Relaxed structures from a DFT study of CH2 adsorbed on amorphous HfO2 with 6.7 OH per nm²

They can include metastable forms and reference structures, such as a clean host or a free molecule. Learned potentials proposed many of the starting structures, and made any amorphous part.

A slab (CH16Hf28O63), relaxed in r2SCAN+rVV10 with the first 49 atoms held:
108
Lattice="11.0452 0 0 -0.3012 10.8186 0 0 0 30" pbc="T T F"
H 3.936 6.808 5
O 4.146 7.473 5.655
H 0.503 1.544 6.021
H 2.618 3.776 6.006
O 1.034 0.885 6.479
O 1.971 3.436 6.627
H 6.892 8.544 6.691
O 1.544 9.102 6.869
O 9.528 8.735 7.066
Hf 3.057 7.979 7.209
H 4.377 10.627 7.22
O 2.018 6.307 7.3
O 4.565 9.685 7.311
O 6.901 8.257 7.61
Hf -0.088 9.996 7.559
O 10.165 4.413 7.75
Hf 2.333 1.742 7.914
O 4.261 1.958 7.916
Hf 1.026 4.792 7.981
H 6.879 6.044 7.958
O 9.872 0.572 8.287
O 6.962 5.309 8.578
O 7.571 2.533 8.751
Hf 8.725 8.243 8.782
O 1.72 0.124 8.932
Hf 5.617 9.168 9.042
O 1.548 3.061 9.13
Hf 8.717 4.309 9.109
O 3.958 7.954 9.117
Hf 5.618 2.347 9.356
O 9.403 6.454 9.389
O 10.53 9.066 9.431
O 5.564 0.263 9.567
Hf 8.797 1.012 9.78
O 7.66 9.826 9.836
O 0.983 5.385 9.872
O 5.046 4.194 9.951
O 6.887 7.56 9.973
O 9.74 2.813 10.215
Hf 6.206 5.764 10.69
O 1.466 8.172 10.661
Hf 0.733 10.249 10.7
Hf -0.152 6.857 10.828
Hf 0.517 3.438 10.92
O 7.726 4.499 10.956
O 4.279 2.079 11.061
O 6.846 1.814 11.203
Hf 3.387 7.977 11.179
O 5.192 9.052 11.168
O 10.013 0.14 11.247
O 1.008 1.475 11.346
O 4.169 6.117 11.333
O 2.835 10.21 11.54
Hf 5.167 0.306 11.617
O 10.299 5.041 11.593
O 9.353 8.081 11.739
Hf 7.346 8.702 11.733
Hf 4.035 3.988 11.758
O 2.094 3.918 12.152
O 6.69 6.889 12.455
O 6.696 10.482 12.471
Hf 7.516 3.137 12.593
O 5.783 4.254 12.587
O 0.499 9.863 12.824
O 0.35 6.918 12.923
Hf 10.821 1.051 12.993
O 8.892 1.708 13.186
O -0.064 3.155 13.206
O 2.939 8.162 13.23
O 4.527 0.261 13.541
Hf 10.195 5.164 13.582
Hf 10.014 8.567 13.709
O 8.259 4.654 13.815
O 7.889 8.777 13.816
Hf 2.366 10.252 13.754
H 5.761 4.803 13.92
Hf 7.915 0.164 14.124
O 1.603 1.286 14.066
O 6.655 1.95 14.111
O 3.106 5.293 14.079
Hf 1.845 3.404 14.152
O 3.918 2.97 14.257
Hf 7.324 6.663 14.36
Hf 1.888 6.903 14.414
O 9.612 10.52 14.39
O 9.325 6.802 14.528
O 0.693 5.058 14.827
O 5.83 5.269 14.835
Hf 4.996 1.498 15.092
O 0.328 8.116 15.293
C 1.339 9.118 15.535
H 0.819 10.089 15.648
O 6.273 10.806 15.719
O 3.529 0.148 15.758
Hf 4.129 4.767 15.836
O 6.549 7.662 15.906
H 6.128 9.891 16.021
O 2.902 6.513 16.227
O 2.342 3.606 16.253
H 2.915 0.32 16.476
H 5.973 7.183 16.522
H 1.802 8.934 16.511
O 5.05 2.928 16.635
H 1.652 4.158 16.64
H 3.128 6.99 17.029
H 5.421 2.931 17.518
O 4.905 5.651 17.491
H 5.683 5.33 17.95

A slab (CH16Hf28O63), relaxed in r2SCAN+rVV10 with the first 49 atoms held:
108
Lattice="11.0452 0 0 -0.3012 10.8186 0 0 0 30" pbc="T T F"
H 3.936 6.808 5
O 4.146 7.473 5.655
H 0.503 1.544 6.021
H 2.618 3.776 6.006
O 1.034 0.885 6.479
O 1.971 3.436 6.627
H 6.892 8.544 6.691
O 1.544 9.102 6.869
O 9.528 8.735 7.066
Hf 3.057 7.979 7.209
H 4.377 10.627 7.22
O 2.018 6.307 7.3
O 4.565 9.685 7.311
O 6.901 8.257 7.61
Hf -0.088 9.996 7.559
O 10.165 4.413 7.75
Hf 2.333 1.742 7.914
O 4.261 1.958 7.916
Hf 1.026 4.792 7.981
H 6.879 6.044 7.958
O 9.872 0.572 8.287
O 6.962 5.309 8.578
O 7.571 2.533 8.751
Hf 8.725 8.243 8.782
O 1.72 0.124 8.932
Hf 5.617 9.168 9.042
O 1.548 3.061 9.13
Hf 8.717 4.309 9.109
O 3.958 7.954 9.117
Hf 5.618 2.347 9.356
O 9.403 6.454 9.389
O 10.53 9.066 9.431
O 5.564 0.263 9.567
Hf 8.797 1.012 9.78
O 7.66 9.826 9.836
O 0.983 5.385 9.872
O 5.046 4.194 9.951
O 6.887 7.56 9.973
O 9.74 2.813 10.215
Hf 6.206 5.764 10.69
O 1.466 8.172 10.661
Hf 0.733 10.249 10.7
Hf -0.152 6.857 10.828
Hf 0.517 3.438 10.92
O 7.726 4.499 10.956
O 4.279 2.079 11.061
O 6.846 1.814 11.203
Hf 3.387 7.977 11.179
O 5.192 9.052 11.168
O 9.957 0.158 11.262
O 0.975 1.47 11.33
O 4.175 6.115 11.337
O 2.802 10.191 11.536
Hf 5.172 0.317 11.625
O 10.313 5.04 11.604
O 9.378 8.085 11.745
Hf 7.355 8.695 11.732
Hf 4.027 4.018 11.769
O 2.101 3.821 12.149
O 6.72 6.869 12.467
O 6.702 10.467 12.465
Hf 7.492 3.124 12.614
O 5.767 4.208 12.642
O 0.454 9.881 12.721
O 0.368 6.901 12.949
Hf 10.803 1.065 12.988
O 8.875 1.734 13.244
O -0.052 3.154 13.239
O 2.986 8.135 13.252
O 4.464 0.143 13.515
Hf 10.259 5.168 13.592
Hf 10.085 8.587 13.675
Hf 2.287 10.121 13.704
O 8.309 4.699 13.781
O 7.935 8.754 13.799
O 1.593 1.209 14.049
H 5.852 4.789 13.993
O 3.231 5.065 14.014
Hf 7.926 0.13 14.12
O 6.59 1.839 14.113
Hf 1.892 3.321 14.179
O 3.917 2.763 14.435
Hf 7.412 6.66 14.364
O 9.623 10.515 14.368
Hf 2.019 6.732 14.451
O 9.441 6.849 14.621
O 0.786 5.029 14.822
O 5.964 5.218 14.915
O 0.891 8.785 14.88
Hf 4.983 1.233 15.133
O 3.127 10.609 15.687
O 6.287 10.607 15.69
Hf 4.272 4.511 15.847
O 6.601 7.688 15.887
H 6.226 9.656 15.927
O 3.478 6.473 15.97
C 1.093 7.956 16.079
O 2.364 3.56 16.28
H 2.506 10.709 16.414
H 5.995 7.22 16.473
H 0.123 7.733 16.529
O 5.172 2.648 16.678
H 1.717 4.117 16.724
H 1.71 8.51 16.795
H 3.45 6.851 16.852
H 5.811 2.718 17.388
O 4.737 5.185 17.691
H 5.021 4.652 18.433

A slab (CH16Hf28O63), relaxed in r2SCAN+rVV10 with the first 49 atoms held:
108
Lattice="11.0452 0 0 -0.3012 10.8186 0 0 0 30" pbc="T T F"
H 3.936 6.808 5
O 4.146 7.473 5.655
H 0.503 1.544 6.021
H 2.618 3.776 6.006
O 1.034 0.885 6.479
O 1.971 3.436 6.627
H 6.892 8.544 6.691
O 1.544 9.102 6.869
O 9.528 8.735 7.066
Hf 3.057 7.979 7.209
H 4.377 10.627 7.22
O 2.018 6.307 7.3
O 4.565 9.685 7.311
O 6.901 8.257 7.61
Hf -0.088 9.996 7.559
O 10.165 4.413 7.75
Hf 2.333 1.742 7.914
O 4.261 1.958 7.916
Hf 1.026 4.792 7.981
H 6.879 6.044 7.958
O 9.872 0.572 8.287
O 6.962 5.309 8.578
O 7.571 2.533 8.751
Hf 8.725 8.243 8.782
O 1.72 0.124 8.932
Hf 5.617 9.168 9.042
O 1.548 3.061 9.13
Hf 8.717 4.309 9.109
O 3.958 7.954 9.117
Hf 5.618 2.347 9.356
O 9.403 6.454 9.389
O 10.53 9.066 9.431
O 5.564 0.263 9.567
Hf 8.797 1.012 9.78
O 7.66 9.826 9.836
O 0.983 5.385 9.872
O 5.046 4.194 9.951
O 6.887 7.56 9.973
O 9.74 2.813 10.215
Hf 6.206 5.764 10.69
O 1.466 8.172 10.661
Hf 0.733 10.249 10.7
Hf -0.152 6.857 10.828
Hf 0.517 3.438 10.92
O 7.726 4.499 10.956
O 4.279 2.079 11.061
O 6.846 1.814 11.203
Hf 3.387 7.977 11.179
O 5.192 9.052 11.168
O 9.91 0.175 11.292
O 0.951 1.466 11.342
O 4.165 6.117 11.323
O 10.296 5.037 11.587
O 2.778 10.181 11.555
Hf 5.179 0.317 11.667
Hf 4.025 4.005 11.763
O 9.401 8.093 11.829
Hf 7.383 8.702 11.754
O 2.091 3.845 12.163
O 6.768 6.864 12.443
O 6.691 10.436 12.518
Hf 7.467 3.107 12.599
O 5.78 4.306 12.581
O 0.429 9.898 12.732
O 0.414 6.844 12.909
Hf 10.749 1.056 13.004
O -0.073 3.152 13.216
O 3.018 8.108 13.245
O 8.847 1.764 13.374
O 4.42 0.107 13.543
Hf 10.269 5.135 13.571
O 8.294 4.728 13.786
H 5.746 4.982 13.799
Hf 10.158 8.602 13.777
Hf 2.242 10.091 13.757
O 6.425 1.887 13.873
O 7.878 8.688 13.926
O 3.214 5.2 13.974
O 1.544 1.215 14.076
Hf 7.85 0.15 14.215
Hf 1.881 3.292 14.166
O 3.898 2.876 14.34
Hf 7.494 6.613 14.307
Hf 1.94 6.799 14.364
O 9.595 10.49 14.405
O 9.508 6.816 14.634
O 5.84 5.423 14.745
O 0.775 5.031 14.823
O 0.982 8.6 14.866
Hf 5.005 1.242 15.129
O 6.6 0.151 15.741
Hf 4.21 4.638 15.708
O 3.076 10.689 15.709
O 3.015 6.432 16.148
O 2.38 3.617 16.263
O 6.97 7.055 16.352
H 2.456 10.779 16.437
O 5.14 2.847 16.562
H 1.71 4.212 16.621
H 6.219 6.48 16.803
H 3.254 6.93 16.933
H 8.484 8.276 17.026
H 6.872 9.044 16.96
H 5.874 2.885 17.178
C 7.417 8.129 17.197
O 5.171 5.59 17.355
H 5.535 5.075 18.077
H 7.257 7.845 18.238

A slab (CH16Hf28O63), relaxed in r2SCAN+rVV10 with the first 49 atoms held:
108
Lattice="11.0452 0 0 -0.3012 10.8186 0 0 0 30" pbc="T T F"
H 3.936 6.808 5
O 4.146 7.473 5.655
H 0.503 1.544 6.021
H 2.618 3.776 6.006
O 1.034 0.885 6.479
O 1.971 3.436 6.627
H 6.892 8.544 6.691
O 1.544 9.102 6.869
O 9.528 8.735 7.066
Hf 3.057 7.979 7.209
H 4.377 10.627 7.22
O 2.018 6.307 7.3
O 4.565 9.685 7.311
O 6.901 8.257 7.61
Hf -0.088 9.996 7.559
O 10.165 4.413 7.75
Hf 2.333 1.742 7.914
O 4.261 1.958 7.916
Hf 1.026 4.792 7.981
H 6.879 6.044 7.958
O 9.872 0.572 8.287
O 6.962 5.309 8.578
O 7.571 2.533 8.751
Hf 8.725 8.243 8.782
O 1.72 0.124 8.932
Hf 5.617 9.168 9.042
O 1.548 3.061 9.13
Hf 8.717 4.309 9.109
O 3.958 7.954 9.117
Hf 5.618 2.347 9.356
O 9.403 6.454 9.389
O 10.53 9.066 9.431
O 5.564 0.263 9.567
Hf 8.797 1.012 9.78
O 7.66 9.826 9.836
O 0.983 5.385 9.872
O 5.046 4.194 9.951
O 6.887 7.56 9.973
O 9.74 2.813 10.215
Hf 6.206 5.764 10.69
O 1.466 8.172 10.661
Hf 0.733 10.249 10.7
Hf -0.152 6.857 10.828
Hf 0.517 3.438 10.92
O 7.726 4.499 10.956
O 4.279 2.079 11.061
O 6.846 1.814 11.203
Hf 3.387 7.977 11.179
O 5.192 9.052 11.168
O 9.957 0.164 11.263
O 0.98 1.478 11.339
O 4.173 6.112 11.328
O 2.798 10.179 11.546
Hf 5.152 0.299 11.634
O 10.297 5.038 11.594
Hf 7.383 8.697 11.744
Hf 4.027 4.005 11.766
O 9.406 8.091 11.79
O 2.089 3.871 12.159
O 6.733 6.884 12.467
O 6.69 10.459 12.487
Hf 7.481 3.124 12.61
O 5.773 4.241 12.61
O 0.45 9.904 12.729
O 0.39 6.871 12.917
Hf 10.789 1.062 12.99
O -0.071 3.154 13.229
O 3.019 8.108 13.24
O 8.861 1.724 13.261
O 4.433 0.145 13.532
Hf 10.224 5.153 13.58
O 8.281 4.698 13.803
Hf 10.156 8.594 13.751
O 7.941 8.763 13.834
Hf 2.248 10.089 13.765
H 5.797 4.862 13.926
O 3.203 5.196 14.014
Hf 7.912 0.128 14.141
O 1.572 1.225 14.072
O 6.564 1.862 14.091
Hf 1.862 3.329 14.16
O 3.902 2.856 14.305
Hf 7.418 6.693 14.376
Hf 1.932 6.801 14.371
O 9.629 10.518 14.394
O 9.458 6.838 14.618
O 0.747 5.049 14.818
O 5.881 5.304 14.846
O 0.995 8.618 14.86
Hf 4.929 1.319 15.084
O 3.1 10.69 15.705
O 6.245 10.695 15.712
Hf 4.187 4.667 15.803
O 6.632 7.648 15.951
H 6.155 9.764 15.992
O 2.345 3.59 16.247
O 2.962 6.455 16.166
H 6.044 7.144 16.534
O 5.034 2.793 16.617
H 1.674 4.169 16.628
H 1.539 10.007 16.88
C 2.321 10.769 16.899
H 2.156 0.937 16.986
H 3.164 6.913 16.986
H 5.404 2.793 17.5
O 4.908 5.524 17.492
H 2.962 10.6 17.771
H 5.653 5.194 17.997

A slab (CH16Hf28O63), relaxed in r2SCAN+rVV10 with the first 49 atoms held:
108
Lattice="11.0452 0 0 -0.3012 10.8186 0 0 0 30" pbc="T T F"
H 3.936 6.808 5
O 4.146 7.473 5.655
H 0.503 1.544 6.021
H 2.618 3.776 6.006
O 1.034 0.885 6.479
O 1.971 3.436 6.627
H 6.892 8.544 6.691
O 1.544 9.102 6.869
O 9.528 8.735 7.066
Hf 3.057 7.979 7.209
H 4.377 10.627 7.22
O 2.018 6.307 7.3
O 4.565 9.685 7.311
O 6.901 8.257 7.61
Hf -0.088 9.996 7.559
O 10.165 4.413 7.75
Hf 2.333 1.742 7.914
O 4.261 1.958 7.916
Hf 1.026 4.792 7.981
H 6.879 6.044 7.958
O 9.872 0.572 8.287
O 6.962 5.309 8.578
O 7.571 2.533 8.751
Hf 8.725 8.243 8.782
O 1.72 0.124 8.932
Hf 5.617 9.168 9.042
O 1.548 3.061 9.13
Hf 8.717 4.309 9.109
O 3.958 7.954 9.117
Hf 5.618 2.347 9.356
O 9.403 6.454 9.389
O 10.53 9.066 9.431
O 5.564 0.263 9.567
Hf 8.797 1.012 9.78
O 7.66 9.826 9.836
O 0.983 5.385 9.872
O 5.046 4.194 9.951
O 6.887 7.56 9.973
O 9.74 2.813 10.215
Hf 6.206 5.764 10.69
O 1.466 8.172 10.661
Hf 0.733 10.249 10.7
Hf -0.152 6.857 10.828
Hf 0.517 3.438 10.92
O 7.726 4.499 10.956
O 4.279 2.079 11.061
O 6.846 1.814 11.203
Hf 3.387 7.977 11.179
O 5.192 9.052 11.168
O 9.956 0.164 11.263
O 0.98 1.478 11.339
O 4.174 6.113 11.328
O 2.797 10.179 11.546
Hf 5.152 0.299 11.634
O 10.297 5.038 11.594
Hf 7.383 8.697 11.744
Hf 4.027 4.005 11.766
O 9.406 8.091 11.79
O 2.089 3.872 12.159
O 6.733 6.884 12.467
O 6.691 10.459 12.486
Hf 7.481 3.124 12.61
O 5.773 4.241 12.61
O 0.449 9.904 12.729
O 0.39 6.871 12.918
Hf 10.789 1.062 12.99
O -0.071 3.155 13.228
O 3.018 8.108 13.24
O 8.86 1.724 13.263
O 4.434 0.141 13.533
Hf 10.224 5.153 13.579
O 8.281 4.698 13.803
Hf 10.156 8.594 13.751
O 7.941 8.763 13.834
Hf 2.248 10.089 13.765
H 5.798 4.862 13.927
O 3.202 5.197 14.014
Hf 7.912 0.127 14.141
O 1.572 1.226 14.072
O 6.563 1.862 14.089
Hf 1.862 3.329 14.159
O 3.901 2.856 14.302
Hf 7.417 6.693 14.376
Hf 1.932 6.801 14.371
O 9.629 10.518 14.394
O 9.458 6.838 14.619
O 0.746 5.05 14.818
O 5.881 5.304 14.846
O 0.996 8.618 14.86
Hf 4.928 1.319 15.083
O 3.095 10.695 15.705
O 6.245 10.697 15.712
Hf 4.187 4.668 15.803
O 6.632 7.649 15.951
H 6.155 9.765 15.994
O 2.345 3.59 16.246
O 2.962 6.456 16.166
H 6.045 7.145 16.534
O 5.032 2.792 16.616
H 1.674 4.169 16.626
H 2.038 0.898 16.904
H 1.602 9.943 16.922
C 2.302 10.78 16.889
H 3.165 6.915 16.985
H 5.39 2.789 17.505
O 4.908 5.523 17.492
H 2.948 10.74 17.772
H 5.654 5.192 17.994
